Relaxed structures: R-3m AgScO2(0001) on P-4m2 AlInP2(100) [zincblende (110)]

12 cells of AgScO2(0001) on 5 of AlInP2(100), with [11-20] along [02-1]; the film is strained by +4.6% and +2.2% in the plane and −1.4% along its normal. The learned potential PET-MAD placed the film on the substrate, for up to three pairs of terminations. DFT then relaxed up to 6 Å on each side of the interface, with the rest of the substrate held and the rest of the film rigid, and the same atoms of each slab alone.

The interface (36 Ag, 25 Al, 25 In, 72 O, 50 P and 36 Sc atoms), relaxed in r2SCAN+rVV10:
244
Lattice="-7.9992 5.688 0 -3.9996 -11.3759 0 0 0 50.4" pbc="T T F"
P -4.002 -9.929 6.906
P -8.002 -4.241 6.906
P -4.002 -4.241 6.906
P -8.002 1.447 6.906
P -4.002 1.447 6.906
Al -6.002 -8.902 7.58
Al -10.001 -3.214 7.58
Al -6.002 -3.214 7.58
Al -2.002 -3.214 7.58
Al -6.002 2.474 7.58
In -3.998 -11.355 9.031
In -7.998 -5.667 9.031
In -3.998 -5.667 9.031
In -7.998 0.021 9.031
In -3.998 0.021 9.031
P -5.999 -7.213 9.199
P -9.999 -1.525 9.199
P -5.999 -1.525 9.199
P -2 -1.525 9.199
P -5.999 4.163 9.199
P -3.999 -9.85 11.118
P -7.998 -4.162 11.118
P -3.999 -4.162 11.118
P -7.998 1.526 11.118
P -3.999 1.526 11.118
Al -5.998 -8.547 11.176
Al -9.998 -2.859 11.176
Al -5.998 -2.859 11.176
Al -1.998 -2.859 11.176
Al -5.998 2.829 11.176
P -5.999 -7.238 13.147
In -7.999 -5.688 13.147
In -4 -5.688 13.147
P -9.999 -1.55 13.147
P -5.999 -1.55 13.147
P -2 -1.55 13.147
In -7.999 0 13.147
In -4 0 13.147
In 0 0 13.147
P -5.999 4.138 13.147
P -4 -9.826 15.147
Al -5.999 -8.532 15.147
P -7.999 -4.138 15.147
P -4 -4.138 15.147
Al -9.999 -2.844 15.147
Al -5.999 -2.844 15.147
Al -2 -2.844 15.147
P -7.999 1.55 15.147
P -4 1.55 15.147
Al -5.999 2.844 15.147
P -5.999 -7.238 17.147
In -7.999 -5.688 17.147
In -4 -5.688 17.147
P -9.999 -1.55 17.147
P -5.999 -1.55 17.147
P -2 -1.55 17.147
In -7.999 0 17.147
In -4 0 17.147
In 0 0 17.147
P -5.999 4.138 17.147
P -4 -9.826 19.147
Al -5.999 -8.532 19.147
P -7.999 -4.138 19.147
P -4 -4.138 19.147
Al -9.999 -2.844 19.147
Al -5.999 -2.844 19.147
Al -2 -2.844 19.147
P -7.999 1.55 19.147
P -4 1.55 19.147
Al -5.999 2.844 19.147
P -5.954 -7.226 21.096
In -7.982 -5.726 21.11
P -10.034 -1.491 21.057
P -6.001 -1.512 21.124
P -1.997 -1.512 21.089
P -6.038 4.185 21.086
In -4.028 -11.305 21.244
In -4.001 -5.602 21.244
In -3.995 0.022 21.156
In -8.024 0.037 21.272
P -8.027 -4.019 23.003
Al -10.083 -2.82 22.983
Al -5.916 -8.471 23.111
Al -5.922 -2.856 23.07
Al -1.998 -2.76 23.088
P -4.014 1.685 23.114
Al -6.097 2.905 23.058
P -3.997 -9.884 23.39
P -3.931 -4.162 23.352
P -8.041 1.575 23.378
In -8.126 -5.748 24.793
P -5.941 -6.927 24.872
P -10.03 -1.538 24.894
In -4.051 -0.018 24.984
P -1.986 -1.467 25.065
P -6.001 4.059 25.085
P -5.844 -1.804 25.161
In -3.864 -5.731 25.697
In -7.949 5.616 25.654
In -7.926 -0.638 25.829
Ag -8.459 2.089 25.821
Ag -6.664 -8.693 26.207
Ag -9.517 -3.329 26.325
Ag -6.502 -4.08 26.369
Ag -3.66 -2.877 26.357
Ag -5.594 2.07 26.434
O -3.361 -4.931 27.647
O -11.826 -5.604 27.787
O -8.387 -0.858 27.904
O -3.459 -8.03 28.036
O -6.152 -6.057 28.047
O -8.751 -4.254 28.024
O -5.46 0.559 27.986
O -8.144 2.411 27.966
O -6.518 -9.494 28.113
O -9.094 -7.573 28.135
O -2.819 -1.386 28.114
O -5.79 -2.824 28.158
Sc -5.317 -7.838 28.946
Sc -2.384 -6.478 28.911
Sc -6.956 4.013 28.934
Sc -8.015 -6.008 28.984
Sc -10.715 -4.026 29.03
Sc -4.675 -1.228 28.997
Sc -1.728 0.193 28.966
Sc -7.364 0.701 29.023
Sc -5.061 -4.583 29.075
Sc -1.94 -2.996 29.082
Sc -7.636 -2.641 29.085
Sc -4.341 2.118 29.158
O -9.306 0.824 29.927
O -4.573 -9.632 29.975
O -7.187 -7.694 30.015
O -4.195 -6.285 29.979
O -9.979 -5.787 29.967
O -6.948 -4.388 30.019
O -3.848 -3.033 29.98
O -9.563 -2.452 29.961
O -0.847 -1.51 29.971
O -6.6 -1.019 29.993
O -3.596 0.329 30.018
O -6.305 2.263 29.996
Ag -4.581 -9.596 32.047
Ag -7.247 -7.7 32.047
Ag -4.248 -6.278 32.047
Ag -9.914 -5.804 32.047
Ag -6.914 -4.382 32.047
Ag -3.914 -2.96 32.047
Ag -9.581 -2.486 32.047
Ag -0.915 -1.538 32.047
Ag -6.581 -1.064 32.047
Ag -3.581 0.358 32.047
Ag -9.247 0.832 32.047
Ag -6.248 2.254 32.047
O -4.58 -9.594 34.11
O -7.247 -7.698 34.11
O -4.247 -6.276 34.11
O -9.913 -5.802 34.11
O -6.913 -4.38 34.11
O -3.914 -2.958 34.11
O -9.58 -2.484 34.11
O -0.914 -1.536 34.11
O -6.58 -1.062 34.11
O -3.58 0.36 34.11
O -9.246 0.834 34.11
O -6.247 2.256 34.11
Sc -6.471 -9.437 35.099
Sc -3.471 -8.015 35.099
Sc -9.137 -7.541 35.099
Sc -6.137 -6.119 35.099
Sc -11.804 -5.645 35.099
Sc -3.138 -4.697 35.099
Sc -8.804 -4.223 35.099
Sc -5.804 -2.801 35.099
Sc -2.804 -1.379 35.099
Sc -8.471 -0.905 35.099
Sc -5.471 0.517 35.099
Sc -8.137 2.413 35.099
O -5.362 -7.858 36.088
O -2.362 -6.436 36.088
O -8.028 -5.962 36.088
O -5.028 -4.54 36.088
O -10.694 -4.066 36.088
O -2.029 -3.118 36.088
O -7.695 -2.644 36.088
O -4.695 -1.222 36.088
O -1.695 0.2 36.088
O -7.361 0.674 36.088
O -4.362 2.096 36.088
O -7.028 3.992 36.088
Ag -5.359 -7.858 38.151
Ag -2.359 -6.436 38.151
Ag -8.025 -5.962 38.151
Ag -5.025 -4.54 38.151
Ag -10.692 -4.066 38.151
Ag -2.026 -3.118 38.151
Ag -7.692 -2.644 38.151
Ag -4.692 -1.222 38.151
Ag -1.692 0.2 38.151
Ag -7.359 0.674 38.151
Ag -4.359 2.096 38.151
Ag -7.025 3.992 38.151
O -5.369 -7.878 40.212
O -2.338 -6.412 40.205
O -8.035 -5.982 40.212
O -5.004 -4.516 40.205
O -10.701 -4.086 40.212
O -2.035 -3.138 40.212
O -7.671 -2.62 40.205
O -4.702 -1.242 40.212
O -1.671 0.224 40.205
O -7.368 0.654 40.212
O -4.338 2.12 40.205
O -7.004 4.016 40.205
Sc -4.268 -6.313 41.115
Sc -6.934 -4.417 41.115
Sc -9.6 -2.521 41.115
Sc -0.934 -1.573 41.115
Sc -3.601 0.323 41.115
Sc -6.267 2.219 41.115
Sc -4.562 -9.577 41.251
Sc -7.228 -7.681 41.251
Sc -9.895 -5.785 41.251
Sc -3.896 -2.941 41.251
Sc -6.562 -1.045 41.251
Sc -9.228 0.851 41.251
O -3.46 -8.005 42.14
O -6.126 -6.109 42.14
O -8.792 -4.213 42.14
O -2.793 -1.37 42.14
O -5.459 0.526 42.14
O -8.126 2.422 42.14
O -6.474 -9.45 42.234
O -9.14 -7.554 42.234
O -11.807 -5.658 42.234
O -3.141 -4.71 42.234
O -5.807 -2.814 42.234
O -8.474 -0.918 42.234
Ag -2.432 -6.53 43.525
Ag -5.099 -4.634 43.525
Ag -7.765 -2.738 43.525
Ag -1.766 0.106 43.525
Ag -4.432 2.002 43.525
Ag -7.098 3.898 43.525

The strained slab of R-3m AgScO2(0001) alone (36 Ag, 72 O and 36 Sc atoms), relaxed in r2SCAN+rVV10:
144
Lattice="-7.9992 5.688 0 -3.9996 -11.3759 0 0 0 30.24" pbc="T T F"
Ag -4.482 -9.492 6.646
Ag -7.153 -7.593 6.646
Ag -9.818 -5.697 6.646
Ag -3.818 -2.854 6.646
Ag -6.486 -0.956 6.646
Ag -9.149 0.937 6.646
O -6.446 -9.425 7.969
O -9.113 -7.53 7.969
O -11.779 -5.635 7.969
O -3.113 -4.686 7.969
O -5.779 -2.789 7.969
O -8.447 -0.895 7.969
O -3.474 -8.044 8.078
O -6.14 -6.148 8.078
O -8.807 -4.252 8.078
O -2.807 -1.408 8.078
O -5.474 0.488 8.078
O -8.14 2.384 8.078
Sc -2.364 -6.467 8.955
Sc -5.03 -4.571 8.956
Sc -7.697 -2.674 8.955
Sc -1.697 0.169 8.955
Sc -4.363 2.065 8.955
Sc -7.03 3.962 8.955
Sc -5.328 -7.836 9.114
Sc -7.994 -5.939 9.114
Sc -10.66 -4.043 9.116
Sc -1.994 -3.095 9.114
Sc -4.661 -1.2 9.114
Sc -7.327 0.698 9.115
O -4.595 -9.635 10.014
O -7.261 -7.739 10.014
O -4.218 -6.257 10.001
O -9.928 -5.843 10.014
O -6.885 -4.361 10.001
O -3.928 -2.999 10.014
O -9.551 -2.465 10.001
O -0.885 -1.517 10.001
O -6.595 -1.103 10.014
O -3.552 0.379 10.001
O -9.261 0.793 10.014
O -6.218 2.275 10.001
Ag -4.57 -9.601 12.07
Ag -7.237 -7.705 12.07
Ag -4.237 -6.283 12.07
Ag -9.903 -5.809 12.07
Ag -6.903 -4.387 12.07
Ag -3.904 -2.965 12.07
Ag -9.57 -2.491 12.07
Ag -0.904 -1.543 12.07
Ag -6.57 -1.069 12.07
Ag -3.57 0.353 12.07
Ag -9.236 0.827 12.07
Ag -6.237 2.249 12.07
O -4.569 -9.599 14.133
O -7.236 -7.703 14.133
O -4.236 -6.281 14.133
O -9.902 -5.807 14.133
O -6.902 -4.385 14.133
O -3.903 -2.963 14.133
O -9.569 -2.489 14.133
O -0.903 -1.541 14.133
O -6.569 -1.067 14.133
O -3.569 0.355 14.133
O -9.235 0.829 14.133
O -6.236 2.251 14.133
Sc -6.46 -9.442 15.122
Sc -3.46 -8.02 15.122
Sc -9.126 -7.546 15.122
Sc -6.126 -6.124 15.122
Sc -11.793 -5.65 15.122
Sc -3.127 -4.702 15.122
Sc -8.793 -4.228 15.122
Sc -5.793 -2.806 15.122
Sc -2.793 -1.384 15.122
Sc -8.46 -0.91 15.122
Sc -5.46 0.512 15.122
Sc -8.126 2.408 15.122
O -5.351 -7.863 16.111
O -2.351 -6.441 16.111
O -8.017 -5.967 16.111
O -5.017 -4.545 16.111
O -10.684 -4.071 16.111
O -2.018 -3.123 16.111
O -7.684 -2.649 16.111
O -4.684 -1.227 16.111
O -1.684 0.195 16.111
O -7.35 0.669 16.111
O -4.351 2.091 16.111
O -7.017 3.987 16.111
Ag -5.348 -7.863 18.173
Ag -2.348 -6.441 18.173
Ag -8.014 -5.967 18.173
Ag -5.014 -4.545 18.173
Ag -10.681 -4.071 18.173
Ag -2.015 -3.123 18.173
Ag -7.681 -2.649 18.173
Ag -4.681 -1.227 18.173
Ag -1.681 0.195 18.173
Ag -7.348 0.669 18.173
Ag -4.348 2.091 18.173
Ag -7.014 3.987 18.173
O -5.357 -7.883 20.234
O -2.327 -6.417 20.228
O -8.024 -5.987 20.234
O -4.993 -4.521 20.228
O -10.69 -4.091 20.234
O -2.025 -3.143 20.234
O -7.66 -2.625 20.228
O -4.691 -1.247 20.234
O -1.66 0.219 20.228
O -7.357 0.649 20.234
O -4.327 2.115 20.228
O -6.993 4.011 20.228
Sc -4.256 -6.318 21.138
Sc -6.923 -4.422 21.138
Sc -9.589 -2.526 21.138
Sc -0.923 -1.578 21.138
Sc -3.59 0.318 21.138
Sc -6.256 2.214 21.138
Sc -4.551 -9.582 21.273
Sc -7.218 -7.686 21.273
Sc -9.884 -5.79 21.273
Sc -3.885 -2.946 21.273
Sc -6.551 -1.05 21.273
Sc -9.217 0.846 21.273
O -3.449 -8.011 22.162
O -6.115 -6.115 22.162
O -8.781 -4.218 22.162
O -2.782 -1.375 22.162
O -5.448 0.521 22.162
O -8.115 2.417 22.162
O -6.463 -9.455 22.257
O -9.129 -7.559 22.257
O -11.796 -5.663 22.257
O -3.13 -4.715 22.257
O -5.796 -2.819 22.257
O -8.463 -0.923 22.257
Ag -2.421 -6.535 23.548
Ag -5.088 -4.639 23.548
Ag -7.754 -2.743 23.548
Ag -1.755 0.101 23.548
Ag -4.421 1.997 23.548
Ag -7.087 3.893 23.548

The interface (36 Ag, 25 Al, 25 In, 72 O, 50 P and 36 Sc atoms), relaxed in r2SCAN+rVV10:
244
Lattice="-7.9992 5.688 0 -3.9996 -11.3759 0 0 0 50.4" pbc="T T F"
P -6.004 -7.439 6.558
P -10.004 -1.751 6.558
P -6.004 -1.75 6.558
P -2.005 -1.751 6.558
P -6.004 3.937 6.558
In -8.005 -6.11 7.14
In -4.005 -6.11 7.14
In -8.005 -0.422 7.14
In -4.005 -0.422 7.14
In -8.005 5.266 7.14
Al -5.999 -8.556 8.646
Al -9.998 -2.868 8.646
Al -5.999 -2.868 8.646
Al -1.999 -2.868 8.646
Al -5.999 2.82 8.646
P -4 -9.848 8.696
P -8 -4.16 8.696
P -4 -4.16 8.696
P -8 1.528 8.696
P -4 1.528 8.696
P -5.998 -7.271 10.689
In -7.997 -5.705 10.736
In -3.997 -5.706 10.736
P -9.998 -1.583 10.689
P -5.998 -1.583 10.689
P -1.998 -1.583 10.689
In -7.997 -0.017 10.736
In -3.997 -0.018 10.736
P -5.998 4.105 10.689
In -7.997 5.67 10.736
P -4 -9.826 12.704
Al -5.999 -8.532 12.704
P -7.999 -4.138 12.704
P -4 -4.138 12.704
Al -9.999 -2.844 12.704
Al -5.999 -2.844 12.704
Al -2 -2.844 12.704
P -7.999 1.55 12.704
P -4 1.55 12.704
Al -5.999 2.844 12.704
P -5.999 -7.238 14.704
In -7.999 -5.688 14.704
In -4 -5.688 14.704
P -9.999 -1.55 14.704
P -5.999 -1.55 14.704
P -2 -1.55 14.704
In -7.999 0 14.704
In -4 0 14.704
In 0 0 14.704
P -5.999 4.138 14.704
P -4 -9.826 16.704
Al -5.999 -8.532 16.704
P -7.999 -4.138 16.704
P -4 -4.138 16.704
Al -9.999 -2.844 16.704
Al -5.999 -2.844 16.704
Al -2 -2.844 16.704
P -7.999 1.55 16.704
P -4 1.55 16.704
Al -5.999 2.844 16.704
P -5.999 -7.238 18.703
In -7.999 -5.688 18.703
In -4 -5.688 18.703
P -9.999 -1.55 18.703
P -5.999 -1.55 18.703
P -2 -1.55 18.703
In -7.999 0 18.703
In -4 0 18.703
In 0 0 18.703
P -5.999 4.138 18.703
P -3.981 -9.833 20.732
Al -5.992 -8.533 20.706
P -7.992 -4.181 20.737
P -4.005 -4.166 20.721
Al -9.985 -2.863 20.687
Al -6.003 -2.863 20.669
Al -2.014 -2.837 20.69
P -8.024 1.551 20.724
P -4.017 1.587 20.695
Al -6.024 2.87 20.732
P -6.014 -1.428 22.577
P -1.972 -1.397 22.582
P -10.031 -1.604 22.714
In -8.069 0.001 22.742
In -3.989 0.093 22.739
P -5.99 -7.3 22.767
In -7.974 -5.712 22.798
In -3.994 -5.704 22.773
In -11.914 -5.623 22.814
P -5.973 4.112 22.801
Al -6.022 -3.021 24.248
Al -6.053 -8.935 24.479
P -3.957 -3.942 24.572
Al -9.992 -3.072 24.564
Al -1.974 -2.648 24.565
Al -6.095 2.514 24.575
P -7.944 -4.167 24.811
P -8.205 1.502 24.756
P -4.052 1.325 24.977
P -4.081 -10.043 25.11
Ag -1.122 -0.828 26.302
Ag -4.309 -5.014 26.52
Ag -3.963 -0.42 26.65
Ag -7.594 -5.416 26.707
Ag -10.976 -2.883 26.802
Ag -7.351 2.19 26.815
O -3.915 -1.898 28.216
O -9.77 -1.662 28.187
O -4.562 -8.627 28.349
O -7.262 -6.7 28.329
O -9.944 -4.825 28.308
O -6.574 -0.042 28.284
O -9.197 1.859 28.315
O -6.316 3.19 28.334
O -6.918 -3.474 28.367
O -0.933 -0.585 28.408
O -3.594 1.28 28.365
O -4.279 -5.345 28.5
Sc -6.498 -8.477 29.223
Sc -8.809 -3.282 29.246
Sc -5.872 -1.832 29.201
Sc -8.448 0.09 29.218
Sc -3.794 -10.368 29.322
Sc -9.173 -6.564 29.273
Sc -3.102 -3.706 29.273
Sc -5.458 1.448 29.326
Sc -3.495 -7.065 29.434
Sc -6.157 -5.104 29.447
Sc -2.815 -0.365 29.42
Sc -8.171 3.384 29.436
O -7.755 -1.651 30.249
O -5.418 -6.929 30.331
O -2.32 -5.455 30.281
O -8.083 -5.014 30.318
O -4.994 -3.497 30.298
O -10.693 -3.118 30.331
O -2.083 -2.167 30.323
O -4.73 -0.288 30.316
O -1.701 1.193 30.317
O -7.387 1.606 30.316
O -4.383 3.077 30.284
O -7.028 4.954 30.32
Ag -5.382 -6.889 32.362
Ag -2.382 -5.467 32.362
Ag -8.048 -4.993 32.362
Ag -5.048 -3.571 32.362
Ag -10.715 -3.097 32.362
Ag -2.049 -2.149 32.362
Ag -7.715 -1.675 32.362
Ag -4.715 -0.253 32.362
Ag -1.715 1.169 32.362
Ag -7.382 1.643 32.362
Ag -4.382 3.065 32.362
Ag -7.048 4.961 32.362
O -5.381 -6.886 34.425
O -2.381 -5.464 34.425
O -8.047 -4.99 34.425
O -5.048 -3.568 34.425
O -10.714 -3.094 34.425
O -2.048 -2.146 34.425
O -7.714 -1.672 34.425
O -4.714 -0.25 34.425
O -1.715 1.172 34.425
O -7.381 1.646 34.425
O -4.381 3.068 34.425
O -7.047 4.964 34.425
Sc -4.605 -8.625 35.414
Sc -7.271 -6.729 35.414
Sc -4.272 -5.307 35.414
Sc -9.938 -4.833 35.414
Sc -6.938 -3.411 35.414
Sc -3.938 -1.99 35.414
Sc -9.605 -1.515 35.414
Sc -0.939 -0.568 35.414
Sc -6.605 -0.093 35.414
Sc -3.605 1.329 35.414
Sc -9.271 1.802 35.414
Sc -6.272 3.225 35.414
O -3.829 -10.364 36.403
O -6.496 -8.468 36.403
O -3.496 -7.046 36.403
O -9.162 -6.572 36.403
O -6.162 -5.15 36.403
O -3.163 -3.728 36.403
O -8.829 -3.254 36.403
O -5.829 -1.832 36.403
O -2.829 -0.41 36.403
O -8.495 0.064 36.403
O -5.496 1.486 36.403
O -8.162 3.382 36.403
Ag -3.826 -10.365 38.465
Ag -6.493 -8.469 38.465
Ag -3.493 -7.047 38.465
Ag -9.159 -6.573 38.465
Ag -6.16 -5.151 38.465
Ag -3.16 -3.729 38.465
Ag -8.826 -3.255 38.465
Ag -5.826 -1.833 38.465
Ag -2.826 -0.411 38.465
Ag -8.493 0.063 38.465
Ag -5.493 1.485 38.465
Ag -8.159 3.381 38.465
O -3.805 -10.34 40.52
O -6.472 -8.444 40.52
O -3.503 -7.067 40.526
O -9.138 -6.548 40.52
O -6.169 -5.171 40.526
O -3.139 -3.704 40.52
O -8.836 -3.275 40.526
O -5.805 -1.808 40.52
O -2.836 -0.431 40.526
O -8.472 0.088 40.52
O -5.503 1.465 40.526
O -8.169 3.361 40.526
Sc -2.402 -5.501 41.43
Sc -5.068 -3.605 41.43
Sc -7.735 -1.709 41.43
Sc -1.735 1.135 41.43
Sc -4.402 3.031 41.43
Sc -7.068 4.927 41.43
Sc -5.363 -6.87 41.565
Sc -8.029 -4.974 41.565
Sc -10.696 -3.078 41.565
Sc -2.03 -2.13 41.565
Sc -4.696 -0.234 41.565
Sc -7.363 1.662 41.565
O -4.608 -8.638 42.549
O -7.275 -6.742 42.549
O -4.26 -5.298 42.454
O -9.941 -4.846 42.549
O -6.927 -3.402 42.454
O -3.942 -2.002 42.549
O -9.593 -1.506 42.454
O -0.927 -0.558 42.454
O -6.608 -0.106 42.549
O -3.594 1.338 42.454
O -9.274 1.79 42.549
O -6.26 3.234 42.454
Ag -3.9 -10.459 43.84
Ag -6.566 -8.563 43.84
Ag -9.232 -6.667 43.84
Ag -3.233 -3.823 43.84
Ag -5.899 -1.927 43.84
Ag -8.566 -0.031 43.84
